Relaxed structures from a DFT study of Be on Zr's site at the I2 stacking fault on (0001) in Zr (P63/mmc)

They can include metastable forms and reference structures, such as a clean host or a free molecule. Learned potentials proposed many of the starting structures, and made any amorphous part.

A guest at one site (BeZr119), relaxed in r2SCAN:
120
Lattice="9.7341 -5.62 0 0 11.24 0 -1.6224 -0.9367 25.819" pbc="T T T"
Zr 6.492 -3.75 2.565
Zr 1.618 -0.935 2.588
Zr 4.864 -0.932 2.572
Zr 8.105 -0.941 2.571
Zr -0.001 1.869 2.588
Zr 3.239 1.87 2.564
Zr 6.493 1.87 2.571
Zr 1.625 4.678 2.572
Zr 4.866 4.688 2.571
Zr 8.112 4.684 2.589
Zr -0.002 7.497 2.565
Zr 3.237 7.49 2.571
Zr 4.862 -2.81 5.132
Zr 4.868 2.81 5.132
Zr -0.002 5.616 5.132
Zr 8.12 -2.814 5.152
Zr -0.003 -0.002 5.193
Zr 3.236 -0.007 5.153
Zr 6.487 -0.001 5.163
Zr 1.612 2.806 5.153
Zr 8.106 2.817 5.153
Zr 3.242 5.618 5.163
Zr 6.493 5.612 5.153
Zr 1.623 8.439 5.152
Zr 6.458 -3.736 7.705
Zr 8.116 -0.965 7.737
Zr 4.833 -0.939 7.739
Zr 3.265 1.885 7.707
Zr 6.499 1.892 7.739
Zr 1.604 4.655 7.739
Zr 4.888 4.682 7.739
Zr -0.006 7.461 7.705
Zr 3.222 7.511 7.737
Zr 1.544 -0.9 7.805
Zr -0.008 1.787 7.805
Zr 8.175 4.72 7.803
Zr 8.154 -2.9 10.305
Zr 4.868 -2.818 10.305
Be -0.003 -0.002 10.308
Zr 3.131 -0.003 10.304
Zr 6.481 -0.003 10.298
Zr 1.563 2.713 10.304
Zr 4.854 2.803 10.306
Zr 8.161 2.899 10.306
Zr -0.007 5.625 10.305
Zr 3.238 5.614 10.298
Zr 6.591 5.618 10.306
Zr 1.565 8.511 10.305
Zr 8.168 -4.71 12.809
Zr 1.579 0.911 12.814
Zr 0.005 9.429 12.809
Zr 3.279 -1.887 12.905
Zr 6.519 -1.876 12.869
Zr 4.856 0.922 12.868
Zr 8.111 0.965 12.866
Zr 3.226 3.744 12.868
Zr 6.465 3.733 12.907
Zr 0.005 3.783 12.905
Zr 4.891 6.542 12.866
Zr 1.635 6.584 12.869
Zr 6.518 -3.758 15.435
Zr 3.228 1.864 15.437
Zr 0.004 7.524 15.435
Zr 1.619 -0.931 15.455
Zr 4.88 -0.938 15.472
Zr 8.119 -0.923 15.472
Zr 0.003 1.868 15.455
Zr 6.485 1.87 15.471
Zr 1.628 4.695 15.472
Zr 4.862 4.681 15.471
Zr 8.124 4.691 15.456
Zr 3.26 7.493 15.472
Zr 8.116 -4.683 18.043
Zr 1.624 0.938 18.043
Zr 0.003 9.37 18.043
Zr 3.246 -1.87 18.065
Zr 6.492 -1.877 18.051
Zr 4.867 0.941 18.053
Zr 8.118 0.942 18.051
Zr 0.004 3.746 18.065
Zr 3.248 3.744 18.053
Zr 6.494 3.749 18.065
Zr 1.621 6.561 18.051
Zr 4.874 6.559 18.051
Zr 6.493 -3.746 20.629
Zr 1.624 -0.935 20.634
Zr 4.871 -0.936 20.637
Zr 8.113 -0.935 20.635
Zr 0.002 1.874 20.634
Zr 3.245 1.874 20.629
Zr 6.491 1.875 20.636
Zr 1.625 4.686 20.637
Zr 4.87 4.684 20.636
Zr 8.114 4.685 20.636
Zr 0.002 7.496 20.629
Zr 3.247 7.494 20.635
Zr 8.111 -4.685 23.22
Zr 3.244 -1.873 23.224
Zr 6.49 -1.875 23.221
Zr 1.623 0.937 23.217
Zr 4.868 0.937 23.22
Zr 8.112 0.936 23.218
Zr 0 3.746 23.224
Zr 3.246 3.747 23.22
Zr 6.491 3.748 23.228
Zr 1.621 6.558 23.221
Zr 4.867 6.557 23.218
Zr -0.002 9.367 23.22
Zr 3.247 -3.747 25.803
Zr 6.492 -3.749 25.803
Zr -1.621 -0.936 25.812
Zr 1.621 -0.937 25.804
Zr 4.868 -0.936 25.806
Zr -0.001 1.873 25.804
Zr 3.245 1.873 25.801
Zr 6.49 1.875 25.806
Zr -1.622 4.686 25.803
Zr 1.623 4.684 25.806
Zr 4.869 4.682 25.806
Zr 0 7.497 25.803

A guest at one site (BeZr119), relaxed in r2SCAN:
120
Lattice="9.7341 -5.62 0 0 11.24 0 -1.6224 -0.9367 25.819" pbc="T T T"
Zr 3.245 0.004 0.006
Zr 1.626 2.808 0.006
Zr 4.865 2.809 0.007
Zr 6.49 -3.747 2.587
Zr 1.64 -0.926 2.582
Zr 4.847 -0.926 2.581
Zr 8.112 -0.938 2.562
Zr 0.018 1.883 2.582
Zr 3.242 1.872 2.626
Zr 6.471 1.882 2.581
Zr 1.622 4.661 2.581
Zr 4.865 4.663 2.581
Zr 8.108 4.681 2.561
Zr 0 7.494 2.587
Zr 3.244 7.494 2.562
Zr 4.861 -2.781 5.142
Zr 8.14 -2.821 5.144
Zr -0.036 -0.021 5.12
Zr 6.52 -0.021 5.122
Zr 8.081 2.798 5.144
Zr 0.022 5.6 5.142
Zr 6.463 5.599 5.144
Zr 3.242 5.656 5.122
Zr 1.627 8.46 5.144
Zr 3.242 0.076 5.236
Zr 1.687 2.77 5.236
Zr 4.8 2.771 5.233
Zr 6.485 -3.749 7.714
Zr 8.14 -0.956 7.723
Zr 1.6 -0.861 7.714
Zr 4.881 -0.864 7.714
Zr 0.054 1.816 7.714
Zr 6.422 1.816 7.714
Be 3.24 1.87 7.722
Zr 1.692 4.659 7.714
Zr 4.784 4.654 7.714
Zr 8.074 4.662 7.722
Zr -0.004 7.49 7.714
Zr 3.242 7.528 7.723
Zr 3.24 0.065 10.192
Zr 1.676 2.773 10.192
Zr 4.803 2.773 10.192
Zr 4.874 -2.78 10.292
Zr 8.129 -2.839 10.29
Zr -0.033 -0.019 10.315
Zr 6.511 -0.019 10.316
Zr 8.082 2.78 10.289
Zr 0.029 5.61 10.292
Zr 3.239 5.649 10.316
Zr 6.449 5.609 10.289
Zr 1.606 8.46 10.29
Zr 3.249 -1.839 12.839
Zr 1.636 0.944 12.848
Zr 4.863 0.943 12.848
Zr 0.032 3.734 12.839
Zr 3.248 3.74 12.848
Zr 6.466 3.733 12.839
Zr 8.104 -4.685 12.893
Zr 6.506 -1.878 12.897
Zr 8.129 0.934 12.895
Zr 1.626 6.573 12.897
Zr 4.874 6.573 12.895
Zr -0.006 9.361 12.893
Zr 6.494 -3.745 15.491
Zr 1.627 -0.929 15.456
Zr 4.87 -0.928 15.457
Zr 8.131 -0.94 15.468
Zr 0.009 1.874 15.456
Zr 3.249 1.876 15.453
Zr 6.489 1.875 15.457
Zr 1.632 4.682 15.457
Zr 4.868 4.682 15.457
Zr 8.103 4.679 15.466
Zr 0.004 7.497 15.491
Zr 3.251 7.512 15.468
Zr 8.117 -4.683 18.065
Zr 3.246 -1.87 18.056
Zr 6.49 -1.869 18.065
Zr 1.624 0.938 18.059
Zr 4.868 0.938 18.059
Zr 8.11 0.936 18.066
Zr 0.003 3.746 18.056
Zr 3.247 3.746 18.059
Zr 6.49 3.747 18.056
Zr 1.626 6.555 18.065
Zr 4.866 6.555 18.066
Zr 0.003 9.371 18.065
Zr 6.491 -3.746 20.645
Zr 1.625 -0.933 20.642
Zr 4.869 -0.935 20.639
Zr 8.115 -0.938 20.643
Zr 0.005 1.873 20.642
Zr 3.245 1.874 20.644
Zr 6.489 1.874 20.64
Zr 1.625 4.684 20.639
Zr 4.867 4.683 20.64
Zr 8.112 4.683 20.64
Zr 0.001 7.495 20.645
Zr 3.245 7.497 20.643
Zr 8.114 -4.683 23.229
Zr 3.242 -1.872 23.227
Zr 6.487 -1.873 23.229
Zr 1.623 0.937 23.235
Zr 4.867 0.938 23.228
Zr 8.111 0.937 23.231
Zr 0 3.744 23.227
Zr 3.246 3.745 23.228
Zr 6.491 3.747 23.226
Zr 1.621 6.555 23.229
Zr 4.867 6.556 23.231
Zr 0.001 9.368 23.229
Zr 6.492 -3.751 25.812
Zr 3.249 -3.742 25.811
Zr -1.618 -0.934 25.808
Zr 4.863 -0.934 25.808
Zr 6.489 1.869 25.812
Zr -1.617 4.685 25.811
Zr 1.623 4.678 25.808
Zr 4.863 4.685 25.812
Zr -0.003 7.498 25.812

A guest at one site (BeZr119), relaxed in r2SCAN:
120
Lattice="9.7341 -5.62 0 0 11.24 0 -1.6224 -0.9367 25.819" pbc="T T T"
Zr 8.146 -2.826 -0.002
Zr 8.078 2.794 -0.002
Zr 6.458 5.599 -0.002
Zr 1.626 8.467 -0.002
Zr 3.244 0.077 0.07
Zr 1.689 2.771 0.07
Zr 4.8 2.771 0.071
Zr 6.489 -3.746 2.559
Zr 1.624 -0.852 2.557
Zr 4.864 -0.852 2.557
Zr 8.129 -0.947 2.556
Zr 0.074 1.832 2.557
Zr 6.414 1.832 2.557
Be 3.241 1.871 2.556
Zr 1.694 4.639 2.557
Zr 4.793 4.639 2.557
Zr 8.092 4.672 2.556
Zr 0 7.493 2.559
Zr 3.245 7.514 2.556
Zr 3.242 0.083 5.032
Zr 1.693 2.766 5.032
Zr 4.793 2.767 5.031
Zr 4.86 -2.772 5.11
Zr 8.146 -2.826 5.11
Zr -0.031 -0.018 5.137
Zr 6.514 -0.017 5.138
Zr 8.073 2.793 5.11
Zr 0.03 5.595 5.11
Zr 3.242 5.65 5.138
Zr 6.455 5.595 5.11
Zr 1.626 8.468 5.11
Zr 6.484 -3.75 7.681
Zr 1.636 -0.927 7.698
Zr 4.841 -0.928 7.698
Zr 8.103 -0.937 7.708
Zr 0.015 1.88 7.698
Zr 3.241 1.871 7.652
Zr 6.465 1.882 7.697
Zr 1.617 4.657 7.698
Zr 4.862 4.658 7.697
Zr 8.11 4.682 7.708
Zr -0.005 7.49 7.681
Zr 3.24 7.486 7.708
Zr 4.865 -2.815 10.286
Zr 8.105 -2.813 10.285
Zr -0.004 -0.002 10.298
Zr 3.239 0 10.277
Zr 6.483 -0.003 10.296
Zr 1.62 2.805 10.277
Zr 4.859 2.805 10.277
Zr 8.11 2.805 10.286
Zr -0.006 5.62 10.286
Zr 3.239 5.616 10.296
Zr 6.484 5.621 10.286
Zr 1.616 8.426 10.285
Zr 8.115 -4.68 12.887
Zr 3.249 -1.869 12.881
Zr 6.495 -1.872 12.887
Zr 1.627 0.939 12.889
Zr 4.872 0.94 12.886
Zr 8.118 0.939 12.888
Zr 0.006 3.748 12.881
Zr 3.25 3.749 12.886
Zr 6.494 3.75 12.882
Zr 1.626 6.561 12.887
Zr 4.872 6.561 12.888
Zr 0.005 9.368 12.887
Zr 6.495 -3.745 15.484
Zr 1.628 -0.933 15.483
Zr 4.872 -0.934 15.478
Zr 8.12 -0.935 15.482
Zr 0.006 1.876 15.483
Zr 3.25 1.876 15.484
Zr 6.494 1.876 15.481
Zr 1.627 4.686 15.478
Zr 4.872 4.686 15.481
Zr 8.117 4.686 15.479
Zr 0.004 7.497 15.484
Zr 3.25 7.499 15.482
Zr 8.115 -4.682 18.077
Zr 3.245 -1.872 18.076
Zr 6.49 -1.872 18.075
Zr 1.625 0.938 18.082
Zr 4.869 0.939 18.078
Zr 8.113 0.938 18.08
Zr 0.002 3.746 18.076
Zr 3.248 3.747 18.078
Zr 6.493 3.749 18.074
Zr 1.624 6.557 18.075
Zr 4.869 6.557 18.08
Zr 0.002 9.369 18.077
Zr 6.492 -3.748 20.658
Zr 1.623 -0.932 20.668
Zr 4.866 -0.935 20.651
Zr 8.115 -0.935 20.658
Zr 0.004 1.872 20.668
Zr 3.242 1.872 20.67
Zr 6.49 1.872 20.659
Zr 1.624 4.681 20.651
Zr 4.867 4.685 20.659
Zr 8.115 4.685 20.651
Zr 0 7.496 20.658
Zr 3.248 7.495 20.658
Zr 8.129 -4.674 23.242
Zr 3.227 -1.863 23.241
Zr 6.491 -1.874 23.231
Zr 4.85 0.946 23.241
Zr 0 3.726 23.241
Zr 3.245 3.727 23.241
Zr 6.488 3.746 23.23
Zr 1.623 6.558 23.231
Zr 0.017 9.377 23.242
Zr 1.622 0.937 23.288
Zr 8.112 0.937 23.256
Zr 4.868 6.557 23.256
Zr 3.243 -3.709 25.816
Zr 4.891 -0.951 25.789
Zr -1.591 4.663 25.816
Zr 1.622 4.712 25.789
Zr 8.086 4.668 25.788

A guest at one site (BeZr119), relaxed in r2SCAN:
120
Lattice="9.7341 -5.62 0 0 11.24 0 -1.6224 -0.9367 25.819" pbc="T T T"
Zr 8.114 -0.974 2.538
Zr 1.556 -0.898 2.463
Zr 4.832 -0.922 2.537
Zr 0 1.797 2.463
Zr 6.519 1.895 2.536
Zr 1.617 4.646 2.537
Zr 4.901 4.698 2.536
Zr 8.178 4.721 2.463
Zr 3.214 7.514 2.538
Zr 6.464 -3.733 2.564
Zr 3.271 1.888 2.565
Zr -0.001 7.464 2.564
Zr 4.865 -2.811 5.12
Zr 8.127 -2.822 5.108
Zr -0.001 -0.001 5.061
Zr 3.226 -0.01 5.108
Zr 6.487 -0.001 5.095
Zr 1.604 2.798 5.108
Zr 4.867 2.81 5.121
Zr 8.111 2.828 5.108
Zr -0.002 5.619 5.12
Zr 3.243 5.618 5.095
Zr 6.504 5.61 5.108
Zr 1.62 8.449 5.108
Zr 6.487 -3.75 7.708
Zr 1.616 -0.938 7.69
Zr 4.862 -0.937 7.701
Zr 8.104 -0.94 7.701
Zr -0.005 1.868 7.69
Zr 3.238 1.87 7.707
Zr 6.486 1.868 7.701
Zr 1.62 4.679 7.701
Zr 4.861 4.683 7.701
Zr 8.109 4.682 7.687
Zr -0.004 7.493 7.708
Zr 3.238 7.489 7.701
Zr 4.862 -2.813 10.299
Zr 8.108 -2.813 10.298
Zr -0.008 -0.004 10.29
Zr 3.239 -0.004 10.295
Zr 6.484 -0.004 10.293
Zr 1.616 2.807 10.295
Zr 4.861 2.806 10.299
Zr 8.105 2.807 10.296
Zr -0.005 5.617 10.299
Zr 3.239 5.617 10.293
Zr 6.484 5.616 10.296
Zr 1.618 8.428 10.298
Zr 8.117 -4.683 12.895
Zr 3.25 -1.87 12.896
Zr 6.496 -1.871 12.895
Zr 1.625 0.938 12.889
Zr 4.871 0.938 12.893
Zr 8.116 0.94 12.892
Zr 0.006 3.75 12.896
Zr 3.248 3.75 12.893
Zr 6.494 3.749 12.899
Zr 1.628 6.561 12.895
Zr 4.872 6.559 12.892
Zr 0.003 9.371 12.895
Zr 6.494 -3.744 15.489
Zr 1.626 -0.934 15.488
Zr 4.872 -0.933 15.493
Zr 8.117 -0.933 15.488
Zr 0.004 1.875 15.488
Zr 3.249 1.876 15.486
Zr 6.492 1.874 15.489
Zr 1.628 4.686 15.493
Zr 4.869 4.686 15.489
Zr 8.115 4.685 15.494
Zr 0.004 7.496 15.489
Zr 3.25 7.496 15.488
Zr 8.114 -4.685 18.096
Zr 3.246 -1.87 18.085
Zr 6.489 -1.874 18.085
Zr 1.621 0.936 18.078
Zr 4.87 0.936 18.086
Zr 8.113 0.941 18.079
Zr 0.003 3.746 18.085
Zr 3.246 3.749 18.086
Zr 6.494 3.749 18.097
Zr 1.621 6.556 18.085
Zr 4.871 6.555 18.079
Zr -0.001 9.369 18.096
Zr 8.113 -0.937 20.65
Zr 3.245 7.494 20.65
Zr 6.507 -3.756 20.663
Zr 1.608 -0.944 20.663
Zr 4.868 -0.937 20.676
Zr -0.014 1.864 20.663
Zr 3.247 1.874 20.651
Zr 6.491 1.893 20.662
Zr 1.623 4.684 20.676
Zr 4.885 4.675 20.662
Zr 8.114 4.685 20.708
Zr 0.001 7.514 20.663
Zr 3.212 -1.857 23.241
Zr 6.493 -1.91 23.241
Zr 8.112 0.907 23.213
Zr 1.649 0.952 23.213
Zr 4.899 0.958 23.242
Zr -0.002 3.71 23.241
Zr 3.279 3.763 23.242
Zr 1.592 6.578 23.241
Zr 4.842 6.572 23.213
Zr 8.112 -4.761 23.313
Zr 6.557 3.786 23.313
Zr -0.067 9.406 23.313
Zr 6.493 -3.831 25.797
Zr 8.111 -0.958 25.796
Be -1.62 -0.936 25.797
Zr 1.547 -0.897 25.796
Zr 4.868 -0.937 25.797
Zr -0.003 1.788 25.796
Zr 3.263 1.884 25.796
Zr 6.562 1.919 25.796
Zr 1.622 4.684 25.797
Zr 4.943 4.723 25.796
Zr -0.072 7.538 25.797
Zr 3.226 7.504 25.796
